Relaxed point defects in Cd5O12Mg7 (P-3m1)

Each is one defect in a periodic cell, named by the atoms that it adds and removes. Nearby atoms may have rearranged, and its site needn't be the most stable one. Unless it was free, the lattice is the bulk crystal's, which may come from another functional.

One O vacancy (Cd45Mg63O107, charge +2), relaxed in r2SCAN:
215
Lattice="9.308 0 0 4.654 8.061 0 0 0 31.2517" pbc="T T T"
O 4.651 4.475 1.43
O 3.014 1.79 1.462
O 6.296 1.789 1.463
O 7.8 4.403 1.463
O 10.815 4.399 1.461
O 6.161 7.238 1.463
O 9.31 7.165 1.493
O 12.455 7.239 1.463
Cd 4.654 0.898 2.938
Cd 3.113 3.588 2.935
Cd 6.192 3.587 2.932
Cd 4.653 6.253 2.932
Cd 7.753 6.267 2.94
Cd 10.863 6.266 2.939
Cd 1.575 0.88 2.988
Cd 7.731 0.879 2.987
Cd 9.309 3.608 2.988
O 9.307 0.018 4.34
O 7.774 2.674 4.341
O 10.839 2.673 4.342
O 4.652 2.677 4.365
O 6.209 5.374 4.366
O 9.306 5.374 4.384
O 12.403 5.374 4.365
O 7.758 8.056 4.384
O 10.856 8.057 4.385
Cd 3.104 1.786 5.874
Cd 6.197 1.786 5.874
Cd 9.305 1.786 5.882
Cd 4.65 4.473 5.861
Cd 7.751 4.478 5.874
Cd 10.858 4.478 5.875
Cd 6.205 7.157 5.874
Cd 9.305 7.16 5.877
Cd 12.404 7.156 5.873
O 1.546 0.889 7.324
O 4.648 0.891 7.332
O 7.752 0.889 7.324
O 3.095 3.575 7.319
O 6.201 3.575 7.319
O 9.302 3.576 7.324
O 4.648 6.265 7.319
O 7.75 6.262 7.332
O 10.855 6.263 7.332
Mg 4.651 2.68 8.507
Mg 7.754 2.683 8.508
Mg 10.856 2.683 8.508
Mg 6.204 5.371 8.507
Mg 9.305 5.372 8.507
Mg 12.405 5.372 8.507
Mg 7.755 8.056 8.508
Mg 10.855 8.056 8.507
Mg 13.959 8.057 8.508
O 4.651 4.475 9.649
O 3.099 1.789 9.655
O 6.204 1.789 9.656
O 9.305 1.788 9.655
O 7.754 4.473 9.656
O 10.857 4.474 9.656
O 6.201 7.162 9.656
O 9.306 7.162 9.659
O 12.41 7.162 9.656
Mg 1.549 0.893 10.885
Mg 4.652 0.892 10.884
Mg 7.755 0.893 10.885
Mg 3.1 3.579 10.884
Mg 6.204 3.58 10.884
Mg 9.306 3.58 10.885
Mg 4.652 6.268 10.884
Mg 7.755 6.267 10.885
Mg 10.857 6.267 10.885
O 1.55 2.685 12.041
O 4.653 2.686 12.04
O 7.755 2.685 12.041
O 3.102 5.372 12.04
O 6.203 5.372 12.04
O 9.307 5.372 12.041
O 4.653 8.059 12.041
O 7.755 8.059 12.041
O 10.858 8.059 12.041
Mg 3.102 1.79 13.256
Mg 6.205 1.79 13.257
Mg 9.307 1.79 13.257
Mg 4.653 4.477 13.256
Mg 7.756 4.477 13.257
Mg 10.858 4.477 13.257
Mg 6.204 7.164 13.257
Mg 9.307 7.164 13.257
Mg 12.41 7.164 13.257
O 1.551 0.895 14.427
O 4.654 0.895 14.426
O 7.756 0.895 14.427
O 3.102 3.582 14.426
O 6.205 3.582 14.426
O 9.308 3.582 14.427
O 4.654 6.269 14.426
O 7.756 6.269 14.427
O 10.859 6.269 14.427
Mg 0 0 15.628
Mg 3.103 0 15.628
Mg 6.205 0 15.628
Mg 1.551 2.687 15.628
Mg 4.654 2.687 15.628
Mg 7.757 2.687 15.628
Mg 3.103 5.374 15.628
Mg 6.205 5.374 15.628
Mg 9.308 5.374 15.628
O 3.103 1.792 16.814
O 6.206 1.792 16.814
O 9.308 1.792 16.814
O 4.655 4.479 16.814
O 7.757 4.479 16.814
O 10.86 4.479 16.814
O 6.206 7.166 16.814
O 9.309 7.166 16.814
O 12.411 7.166 16.814
Mg 1.553 0.897 18.001
Mg 4.655 0.897 18.001
Mg 7.758 0.897 18.001
Mg 3.104 3.584 18.001
Mg 6.207 3.584 18.001
Mg 9.309 3.584 18.001
Mg 4.655 6.271 18.001
Mg 7.758 6.271 18.001
Mg 10.86 6.271 18.001
O 0.002 0.002 19.201
O 3.105 0.002 19.201
O 6.207 0.002 19.201
O 1.553 2.689 19.201
O 4.656 2.689 19.201
O 7.759 2.689 19.201
O 3.104 5.376 19.201
O 6.207 5.376 19.201
O 9.31 5.376 19.201
Mg 3.105 1.794 20.374
Mg 6.208 1.794 20.374
Mg 9.311 1.794 20.374
Mg 4.657 4.481 20.374
Mg 7.759 4.481 20.374
Mg 10.862 4.48 20.374
Mg 6.208 7.168 20.374
Mg 9.311 7.168 20.374
Mg 12.414 7.168 20.374
O 1.555 0.899 21.587
O 4.658 0.899 21.588
O 7.76 0.899 21.587
O 3.106 3.586 21.587
O 6.209 3.586 21.587
O 9.312 3.586 21.587
O 4.658 6.274 21.587
O 7.761 6.273 21.588
O 10.862 6.273 21.588
Mg 0.004 0.005 22.75
Mg 3.106 0.005 22.751
Mg 6.211 0.004 22.75
Mg 1.555 2.691 22.751
Mg 4.658 2.691 22.751
Mg 7.761 2.691 22.751
Mg 3.107 5.378 22.751
Mg 6.21 5.378 22.751
Mg 9.312 5.377 22.751
O 3.109 1.796 23.919
O 6.213 1.796 23.919
O 9.315 1.797 23.92
O 4.661 4.485 23.915
O 7.765 4.485 23.919
O 10.865 4.485 23.919
O 6.213 7.173 23.919
O 9.315 7.172 23.924
O 12.417 7.173 23.919
Cd 1.557 0.9 25.386
Cd 4.659 0.9 25.386
Cd 7.761 0.9 25.386
Cd 3.107 3.586 25.382
Cd 6.21 3.586 25.382
Cd 9.313 3.587 25.386
Cd 4.658 6.274 25.383
Cd 7.761 6.274 25.386
Cd 10.864 6.274 25.386
O 0.003 0.002 26.883
O 3.105 0.002 26.891
O 6.209 0.003 26.89
O 1.554 2.689 26.884
O 4.656 2.686 26.871
O 7.759 2.69 26.883
O 6.21 5.376 26.871
O 9.311 5.375 26.89
O 12.411 5.377 26.871
Cd 3.11 1.793 28.298
Cd 6.201 1.793 28.297
Cd 9.309 1.792 28.29
Cd 4.654 4.478 28.29
Cd 7.755 4.483 28.297
Cd 10.863 4.483 28.298
Cd 6.208 7.161 28.296
Cd 9.31 7.165 28.313
Cd 12.41 7.161 28.296
O 1.533 0.905 29.837
O 4.654 0.902 29.812
O 7.776 0.906 29.834
O 3.105 3.584 29.789
O 6.202 3.584 29.789
O 9.308 3.561 29.838
O 4.655 6.265 29.789
O 7.751 6.266 29.81
O 10.866 6.265 29.812
Cd 1.577 2.701 31.189
Cd 4.654 2.682 31.235
Cd 7.73 2.7 31.188
Cd 6.206 5.373 31.233
Cd 9.307 5.386 31.242
Cd 12.408 5.374 31.234
Cd 4.652 8.03 31.188
Cd 7.767 8.052 31.243
Cd 10.848 8.052 31.241

One Mg vacancy (Cd45Mg62O108, charge -2), relaxed in r2SCAN:
215
Lattice="9.308 0 0 4.654 8.061 0 0 0 31.2517" pbc="T T T"
Cd 0.001 0.001 0.027
Cd 3.099 0 0.022
Cd 6.209 0 0.022
Cd 1.549 2.684 0.022
Cd 4.655 2.688 0.023
Cd 7.76 2.684 0.022
Cd 3.105 5.378 0.022
Cd 6.205 5.379 0.022
Cd 9.308 5.374 0.013
O 3.101 1.79 1.445
O 6.206 1.79 1.446
O 9.307 1.791 1.449
O 4.653 4.48 1.446
O 7.76 4.48 1.438
O 10.853 4.481 1.437
O 6.204 7.166 1.449
O 9.307 7.159 1.438
O 12.41 7.165 1.448
Cd 4.652 0.881 2.936
Cd 3.088 3.588 2.937
Cd 6.214 3.587 2.937
Cd 1.548 0.894 2.968
Cd 7.756 0.893 2.968
Cd 9.306 3.583 2.962
Cd 4.651 6.271 2.968
Cd 7.756 6.267 2.962
Cd 10.855 6.267 2.962
O 4.65 2.684 4.34
O 7.759 2.693 4.367
O 10.849 2.694 4.366
O 6.212 5.373 4.366
O 9.303 5.371 4.392
O 12.396 5.373 4.367
O 7.757 8.049 4.367
O 10.851 8.048 4.367
O 13.959 8.059 4.374
Cd 3.123 1.804 5.841
Cd 6.17 1.804 5.839
Cd 4.648 4.441 5.839
Cd 9.303 1.743 5.945
Cd 7.738 4.468 5.877
Cd 10.864 4.468 5.876
Cd 6.161 7.183 5.946
Cd 9.302 7.174 5.877
Cd 12.446 7.185 5.949
O 1.673 0.967 7.249
O 7.616 0.97 7.247
O 4.648 6.108 7.248
O 9.3 3.59 7.344
O 7.76 6.258 7.345
O 10.841 6.257 7.345
O 4.645 0.883 7.367
O 3.086 3.582 7.367
O 6.205 3.582 7.366
Mg 7.781 2.645 8.488
Mg 10.823 2.646 8.488
Mg 4.649 2.685 8.482
Mg 6.183 5.416 8.489
Mg 9.303 5.371 8.501
Mg 12.424 5.417 8.489
Mg 7.701 8.052 8.488
Mg 10.901 8.05 8.485
O 3.094 1.788 9.697
O 6.203 1.786 9.697
O 4.649 4.482 9.698
O 7.756 4.48 9.695
O 10.85 4.479 9.694
O 9.305 7.16 9.694
O 9.301 1.93 9.751
O 6.322 7.095 9.751
O 12.286 7.095 9.75
Mg 1.486 0.862 10.745
Mg 7.815 0.857 10.744
Mg 4.652 6.342 10.742
Mg 4.65 0.879 10.847
Mg 3.085 3.59 10.845
Mg 6.216 3.589 10.845
Mg 9.304 3.599 10.86
Mg 7.768 6.262 10.859
Mg 10.842 6.259 10.859
O 3.112 0 12.098
O 6.191 0 12.097
O 9.305 0.001 12.052
O 4.651 2.688 12.07
O 7.746 2.7 12.098
O 10.863 2.696 12.097
O 6.208 5.364 12.097
O 9.305 5.375 12.092
O 12.402 5.362 12.098
Mg 3.094 1.787 13.201
Mg 6.211 1.788 13.2
Mg 9.305 1.795 13.197
Mg 4.652 4.488 13.201
Mg 7.749 4.476 13.227
Mg 10.863 4.476 13.227
Mg 6.205 7.165 13.197
Mg 9.306 7.174 13.228
Mg 12.407 7.165 13.197
O 1.546 0.894 14.455
O 4.652 0.897 14.466
O 7.76 0.895 14.455
O 3.1 3.583 14.465
O 6.205 3.584 14.465
O 9.307 3.587 14.467
O 4.652 6.276 14.455
O 7.757 6.269 14.466
O 10.856 6.269 14.466
Mg 3.1 0.002 15.596
Mg 6.207 0.003 15.596
Mg 9.307 0.002 15.591
Mg 1.55 2.686 15.597
Mg 4.654 2.689 15.588
Mg 7.757 2.687 15.597
Mg 3.104 5.378 15.597
Mg 6.203 5.377 15.597
Mg 9.307 5.376 15.604
O 3.102 1.792 16.834
O 6.206 1.792 16.834
O 9.308 1.792 16.834
O 4.654 4.482 16.835
O 7.758 4.481 16.838
O 10.859 4.481 16.837
O 6.204 7.168 16.834
O 9.308 7.166 16.838
O 12.411 7.168 16.834
Mg 1.552 0.898 17.982
Mg 4.655 0.897 17.981
Mg 7.757 0.898 17.982
Mg 3.103 3.585 17.98
Mg 6.207 3.585 17.98
Mg 9.31 3.583 17.983
Mg 4.655 6.272 17.982
Mg 7.756 6.273 17.983
Mg 10.861 6.273 17.983
O 0.002 0.003 19.206
O 3.104 0.003 19.207
O 6.207 0.003 19.208
O 1.553 2.689 19.207
O 4.655 2.69 19.204
O 7.759 2.689 19.207
O 3.105 5.377 19.207
O 6.206 5.376 19.207
O 9.309 5.377 19.206
Mg 3.106 1.795 20.369
Mg 6.207 1.795 20.368
Mg 9.311 1.794 20.369
Mg 4.656 4.481 20.369
Mg 7.759 4.482 20.369
Mg 10.862 4.482 20.369
Mg 6.207 7.169 20.369
Mg 9.31 7.168 20.369
Mg 12.413 7.169 20.369
O 1.555 0.899 21.577
O 4.658 0.9 21.577
O 7.76 0.9 21.577
O 3.106 3.586 21.577
O 6.209 3.587 21.577
O 9.312 3.586 21.577
O 4.657 6.273 21.577
O 7.76 6.274 21.577
O 10.863 6.273 21.577
Mg 0.004 0.004 22.759
Mg 3.108 0.004 22.76
Mg 6.21 0.004 22.76
Mg 1.556 2.691 22.76
Mg 4.658 2.691 22.759
Mg 7.761 2.691 22.76
Mg 3.107 5.378 22.76
Mg 6.21 5.378 22.76
Mg 9.312 5.378 22.76
O 3.11 1.798 23.897
O 6.212 1.798 23.897
O 9.314 1.797 23.898
O 4.661 4.484 23.898
O 7.763 4.484 23.898
O 10.866 4.484 23.898
O 6.212 7.172 23.898
O 9.315 7.172 23.898
O 12.418 7.172 23.898
Cd 1.558 0.901 25.407
Cd 4.66 0.901 25.407
Cd 7.762 0.901 25.407
Cd 3.109 3.588 25.407
Cd 6.211 3.587 25.407
Cd 9.314 3.588 25.407
Cd 4.66 6.274 25.407
Cd 7.762 6.275 25.407
Cd 10.866 6.275 25.407
O 0.005 0.004 26.853
O 3.107 0.005 26.853
O 6.21 0.004 26.853
O 1.557 2.691 26.853
O 4.659 2.691 26.855
O 7.761 2.691 26.853
O 3.108 5.378 26.854
O 6.21 5.378 26.853
O 9.313 5.378 26.852
Cd 3.106 1.794 28.34
Cd 6.209 1.794 28.34
Cd 9.311 1.794 28.338
Cd 4.658 4.481 28.34
Cd 7.759 4.481 28.338
Cd 10.863 4.48 28.338
Cd 6.208 7.168 28.338
Cd 9.311 7.169 28.338
Cd 12.415 7.169 28.338
O 1.552 0.897 29.774
O 4.656 0.897 29.777
O 7.76 0.897 29.775
O 3.104 3.585 29.777
O 6.208 3.584 29.777
O 9.31 3.582 29.771
O 4.656 6.272 29.775
O 7.757 6.272 29.771
O 10.862 6.272 29.771

One Mg vacancy (Cd45Mg62O108, charge -1, atomic moments summing to 0.9 μB), relaxed in r2SCAN:
215
Lattice="9.308 0 0 4.654 8.061 0 0 0 31.2517" pbc="T T T"
Cd 4.652 2.685 0.009
Cd 7.757 2.684 0.01
Cd 10.855 2.684 0.009
Cd 6.203 5.375 0.01
Cd 9.306 5.372 0.003
Cd 12.409 5.375 0.01
Cd 4.652 8.059 0.013
Cd 7.752 8.058 0.009
Cd 10.859 8.058 0.009
O 3.098 1.787 1.464
O 6.201 1.787 1.461
O 9.304 1.787 1.462
O 4.649 4.476 1.46
O 7.756 4.476 1.453
O 10.848 4.475 1.452
O 6.2 7.162 1.462
O 9.302 7.155 1.451
O 12.407 7.162 1.459
Cd 4.647 0.873 2.922
Cd 3.083 3.585 2.922
Cd 6.206 3.582 2.92
Cd 9.302 3.578 2.945
Cd 7.751 6.265 2.945
Cd 10.852 6.264 2.944
Cd 1.539 0.887 2.952
Cd 7.754 0.886 2.952
Cd 4.646 6.27 2.952
O 4.638 2.673 4.365
O 7.752 2.687 4.374
O 10.843 2.68 4.389
O 6.206 5.365 4.369
O 9.296 5.364 4.387
O 12.395 5.364 4.37
O 7.743 8.049 4.389
O 10.847 8.051 4.375
O 13.958 8.059 4.402
Cd 3.126 1.808 5.812
Cd 6.178 1.813 5.825
Cd 4.657 4.446 5.828
Cd 9.29 1.754 5.927
Cd 7.743 4.473 5.872
Cd 10.858 4.477 5.864
Cd 6.162 7.163 5.926
Cd 9.304 7.161 5.861
Cd 12.428 7.169 5.922
O 7.611 0.967 7.246
O 4.644 6.114 7.243
O 4.641 0.904 7.332
O 1.707 0.985 7.259
O 3.097 3.568 7.337
O 9.309 3.581 7.335
O 7.757 6.274 7.336
O 10.842 6.263 7.339
O 6.209 3.581 7.354
Mg 4.658 2.694 8.49
Mg 7.78 2.66 8.502
Mg 10.821 2.675 8.521
Mg 6.188 5.412 8.497
Mg 9.304 5.373 8.504
Mg 12.418 5.426 8.504
Mg 7.723 8.035 8.523
Mg 10.905 8.039 8.51
O 3.098 1.789 9.674
O 6.203 1.786 9.676
O 9.304 1.93 9.738
O 4.648 4.483 9.676
O 7.758 4.483 9.68
O 10.855 4.483 9.681
O 6.319 7.097 9.739
O 12.29 7.098 9.746
O 9.307 7.163 9.681
Mg 1.49 0.865 10.767
Mg 7.812 0.861 10.762
Mg 4.648 6.338 10.761
Mg 4.654 0.885 10.859
Mg 3.091 3.591 10.858
Mg 6.214 3.59 10.856
Mg 9.305 3.599 10.872
Mg 7.768 6.261 10.873
Mg 10.847 6.264 10.874
O 9.306 0.001 12.04
O 3.112 0.001 12.082
O 6.19 0.002 12.086
O 1.557 2.697 12.083
O 4.652 2.688 12.058
O 7.748 2.699 12.082
O 3.096 5.362 12.086
O 6.21 5.364 12.081
O 9.307 5.376 12.077
Mg 3.093 1.788 13.212
Mg 6.213 1.788 13.211
Mg 9.306 1.793 13.208
Mg 4.653 4.49 13.212
Mg 7.751 4.477 13.239
Mg 10.864 4.476 13.239
Mg 6.204 7.166 13.208
Mg 9.307 7.174 13.239
Mg 12.408 7.166 13.208
O 1.546 0.894 14.445
O 7.76 0.895 14.445
O 4.653 6.276 14.445
O 4.653 0.899 14.455
O 3.103 3.583 14.455
O 6.204 3.584 14.454
O 9.307 3.585 14.454
O 7.757 6.271 14.454
O 10.857 6.27 14.455
Mg 3.1 0.003 15.605
Mg 6.207 0.002 15.606
Mg 9.308 0.002 15.6
Mg 1.551 2.686 15.606
Mg 4.654 2.689 15.599
Mg 7.757 2.687 15.606
Mg 3.104 5.377 15.606
Mg 6.203 5.377 15.605
Mg 9.308 5.376 15.612
O 3.102 1.793 16.826
O 6.207 1.792 16.825
O 9.308 1.792 16.825
O 4.655 4.482 16.826
O 7.758 4.481 16.828
O 10.859 4.48 16.828
O 6.205 7.168 16.825
O 9.308 7.167 16.828
O 12.412 7.168 16.825
Mg 1.553 0.898 17.99
Mg 4.655 0.898 17.989
Mg 7.758 0.898 17.99
Mg 3.104 3.585 17.989
Mg 6.207 3.585 17.988
Mg 9.309 3.584 17.99
Mg 4.655 6.273 17.99
Mg 7.757 6.273 17.99
Mg 10.861 6.273 17.99
O 0.002 0.003 19.2
O 3.104 0.003 19.201
O 6.208 0.003 19.201
O 1.553 2.69 19.201
O 4.656 2.69 19.199
O 7.759 2.69 19.201
O 3.105 5.377 19.201
O 6.207 5.377 19.201
O 9.31 5.377 19.201
Mg 3.106 1.796 20.374
Mg 6.208 1.795 20.374
Mg 9.311 1.795 20.375
Mg 4.657 4.482 20.374
Mg 7.76 4.482 20.375
Mg 10.862 4.482 20.375
Mg 6.208 7.169 20.375
Mg 9.311 7.169 20.375
Mg 12.414 7.169 20.375
O 1.556 0.9 21.577
O 4.659 0.9 21.577
O 7.761 0.9 21.577
O 3.107 3.587 21.577
O 6.21 3.587 21.577
O 9.313 3.587 21.578
O 4.659 6.274 21.577
O 7.761 6.274 21.578
O 10.864 6.274 21.577
Mg 0.005 0.005 22.761
Mg 3.108 0.005 22.761
Mg 6.211 0.005 22.762
Mg 1.557 2.692 22.762
Mg 4.66 2.692 22.761
Mg 7.762 2.692 22.762
Mg 3.108 5.379 22.762
Mg 6.211 5.379 22.762
Mg 9.313 5.379 22.761
O 3.111 1.799 23.902
O 6.213 1.799 23.902
O 9.316 1.798 23.903
O 4.662 4.485 23.902
O 7.765 4.485 23.903
O 10.867 4.485 23.902
O 6.213 7.173 23.902
O 9.316 7.173 23.902
O 12.419 7.173 23.903
Cd 1.559 0.902 25.405
Cd 4.661 0.902 25.405
Cd 7.763 0.902 25.405
Cd 3.11 3.588 25.405
Cd 6.211 3.588 25.405
Cd 9.315 3.588 25.405
Cd 4.661 6.275 25.405
Cd 7.763 6.276 25.405
Cd 10.866 6.276 25.405
O 0.005 0.004 26.863
O 3.108 0.005 26.863
O 6.21 0.005 26.863
O 1.557 2.691 26.863
O 4.659 2.691 26.865
O 7.761 2.691 26.863
O 3.108 5.378 26.863
O 6.21 5.378 26.862
O 9.313 5.378 26.862
Cd 3.106 1.794 28.333
Cd 6.208 1.794 28.333
Cd 9.311 1.793 28.331
Cd 4.657 4.481 28.333
Cd 7.759 4.481 28.331
Cd 10.863 4.481 28.331
Cd 6.208 7.168 28.331
Cd 9.311 7.169 28.332
Cd 12.414 7.168 28.332
O 1.552 0.896 29.787
O 4.655 0.896 29.789
O 7.758 0.896 29.787
O 3.103 3.583 29.789
O 6.206 3.583 29.788
O 9.309 3.582 29.783
O 4.655 6.271 29.787
O 7.756 6.271 29.783
O 10.861 6.271 29.784

One Cd vacancy (Cd44Mg63O108, charge -2), relaxed in r2SCAN:
215
Lattice="9.308 0 0 4.654 8.061 0 0 0 31.2517" pbc="T T T"
Cd 2.988 -0.001 0
Cd 6.319 0 -0.002
Cd 1.493 2.588 0
Cd 7.813 2.587 0
Cd 4.654 2.687 0.007
Cd 3.159 5.472 -0.002
Cd 6.148 5.473 -0.001
O 7.739 4.468 1.418
O 10.873 4.468 1.419
O 9.307 7.181 1.42
O 3.107 1.793 1.478
O 6.197 1.791 1.48
O 4.651 4.47 1.48
O 12.351 7.13 1.547
O 9.306 1.864 1.554
O 6.267 7.127 1.553
Cd 1.524 0.878 2.867
Cd 4.65 0.879 2.888
Cd 7.776 0.88 2.868
Cd 3.087 3.585 2.888
Cd 6.214 3.586 2.887
Cd 9.305 3.606 2.9
Cd 4.651 6.293 2.869
Cd 7.775 6.254 2.899
Cd 10.837 6.256 2.895
O 3.103 0 4.41
O 6.194 -0.001 4.409
O 1.553 2.685 4.41
O 4.65 2.683 4.387
O 7.746 2.686 4.41
O 3.098 5.362 4.409
O 6.2 5.363 4.41
O 9.304 5.371 4.404
O 13.956 8.056 4.422
Cd 3.099 1.788 5.814
Cd 6.197 1.787 5.815
Cd 9.302 1.788 5.816
Cd 4.648 4.47 5.814
Cd 7.748 4.471 5.828
Cd 10.857 4.47 5.827
Cd 6.201 7.159 5.817
Cd 9.302 7.164 5.828
Cd 12.403 7.159 5.817
O 1.545 0.889 7.37
O 4.646 0.891 7.373
O 7.749 0.889 7.37
O 3.097 3.575 7.373
O 6.197 3.575 7.373
O 9.301 3.577 7.37
O 4.647 6.262 7.37
O 7.751 6.262 7.37
O 10.851 6.262 7.37
Mg 1.547 2.68 8.459
Mg 4.649 2.682 8.459
Mg 7.751 2.68 8.46
Mg 3.099 5.369 8.459
Mg 6.198 5.369 8.46
Mg 9.302 5.369 8.462
Mg 7.75 8.058 8.46
Mg 10.855 8.058 8.459
Mg 13.957 8.056 8.457
O 3.098 1.787 9.698
O 6.201 1.787 9.698
O 9.304 1.788 9.696
O 4.65 4.474 9.698
O 7.753 4.474 9.697
O 10.855 4.474 9.697
O 6.201 7.161 9.697
O 9.304 7.161 9.697
O 12.406 7.161 9.696
Mg 1.548 0.892 10.85
Mg 7.753 0.892 10.85
Mg 4.65 6.266 10.85
Mg 10.856 6.266 10.85
Mg 4.65 0.892 10.85
Mg 3.099 3.579 10.85
Mg 6.202 3.579 10.85
Mg 9.304 3.579 10.85
Mg 7.753 6.266 10.85
O 4.651 2.684 12.068
O 7.754 2.684 12.068
O 10.856 2.684 12.069
O 6.203 5.371 12.068
O 9.306 5.371 12.068
O 12.408 5.371 12.068
O 7.754 8.058 12.069
O 10.856 8.058 12.068
O 13.959 8.058 12.068
Mg 3.101 1.79 13.238
Mg 6.204 1.79 13.238
Mg 9.306 1.79 13.238
Mg 4.652 4.477 13.238
Mg 7.755 4.477 13.238
Mg 10.858 4.477 13.238
Mg 6.204 7.164 13.238
Mg 9.306 7.164 13.238
Mg 12.409 7.164 13.238
O 1.551 0.895 14.439
O 4.653 0.895 14.439
O 7.756 0.895 14.439
O 3.102 3.582 14.439
O 6.205 3.582 14.439
O 9.307 3.582 14.439
O 4.653 6.269 14.439
O 7.756 6.269 14.439
O 10.858 6.269 14.439
Mg 0 0 15.624
Mg 3.103 0 15.624
Mg 6.205 0 15.624
Mg 1.551 2.687 15.624
Mg 4.654 2.687 15.624
Mg 7.757 2.687 15.624
Mg 3.103 5.374 15.624
Mg 6.205 5.374 15.624
Mg 9.308 5.374 15.624
O 3.103 1.792 16.809
O 6.206 1.792 16.809
O 9.309 1.792 16.81
O 4.655 4.479 16.809
O 7.757 4.479 16.81
O 10.86 4.479 16.81
O 6.206 7.166 16.81
O 9.309 7.166 16.81
O 12.411 7.166 16.81
Mg 1.553 0.897 18.011
Mg 4.655 0.897 18.01
Mg 7.758 0.897 18.011
Mg 3.104 3.584 18.01
Mg 6.207 3.584 18.01
Mg 9.309 3.584 18.01
Mg 4.655 6.271 18.01
Mg 7.758 6.271 18.011
Mg 10.861 6.271 18.011
O 0.002 0.002 19.181
O 3.105 0.003 19.18
O 6.208 0.003 19.18
O 1.554 2.69 19.18
O 4.656 2.69 19.18
O 7.759 2.69 19.18
O 3.105 5.377 19.18
O 6.207 5.376 19.18
O 9.31 5.376 19.18
Mg 3.105 1.794 20.398
Mg 6.209 1.794 20.398
Mg 9.311 1.794 20.398
Mg 4.657 4.482 20.398
Mg 7.76 4.481 20.398
Mg 10.862 4.482 20.398
Mg 6.208 7.169 20.399
Mg 9.311 7.168 20.398
Mg 12.414 7.169 20.399
O 1.555 0.9 21.553
O 4.658 0.9 21.552
O 7.76 0.9 21.552
O 3.107 3.587 21.552
O 6.209 3.587 21.552
O 9.312 3.587 21.551
O 4.658 6.273 21.552
O 7.761 6.273 21.551
O 10.863 6.274 21.551
Mg 0.005 0.005 22.793
Mg 3.107 0.003 22.79
Mg 6.211 0.003 22.789
Mg 1.554 2.692 22.79
Mg 4.659 2.692 22.787
Mg 7.763 2.692 22.789
Mg 3.107 5.381 22.79
Mg 6.211 5.381 22.789
Mg 9.313 5.379 22.79
O 3.111 1.799 23.879
O 6.211 1.799 23.879
O 9.315 1.799 23.88
O 4.661 4.484 23.879
O 7.765 4.486 23.877
O 10.864 4.486 23.877
O 6.213 7.171 23.88
O 9.315 7.17 23.877
O 12.417 7.172 23.88
Cd 1.559 0.902 25.433
Cd 4.66 0.897 25.422
Cd 7.76 0.902 25.433
Cd 3.105 3.59 25.422
Cd 6.214 3.589 25.422
Cd 9.313 3.591 25.435
Cd 4.659 6.273 25.433
Cd 7.764 6.274 25.435
Cd 10.862 6.273 25.435
O 0.004 0.004 26.826
O 3.113 0 26.84
O 6.204 -0.001 26.839
O 4.657 2.69 26.846
O 7.76 2.698 26.839
O 10.863 2.698 26.84
O 6.215 5.374 26.839
O 12.408 5.376 26.839
O 9.311 5.378 26.862
Cd 4.656 4.454 28.35
Cd 3.123 1.805 28.353
Cd 6.186 1.807 28.351
Cd 9.31 1.768 28.38
Cd 7.747 4.474 28.362
Cd 10.874 4.475 28.361
Cd 6.185 7.181 28.381
Cd 9.311 7.182 28.362
Cd 12.437 7.182 28.382
O 1.611 0.93 29.701
O 7.693 0.934 29.696
O 4.655 6.195 29.695
O 4.654 0.88 29.829
O 3.088 3.592 29.83
O 6.222 3.593 29.831
O 9.31 3.591 29.769
O 7.764 6.269 29.769
O 10.854 6.267 29.771
Cd 9.307 5.374 31.244
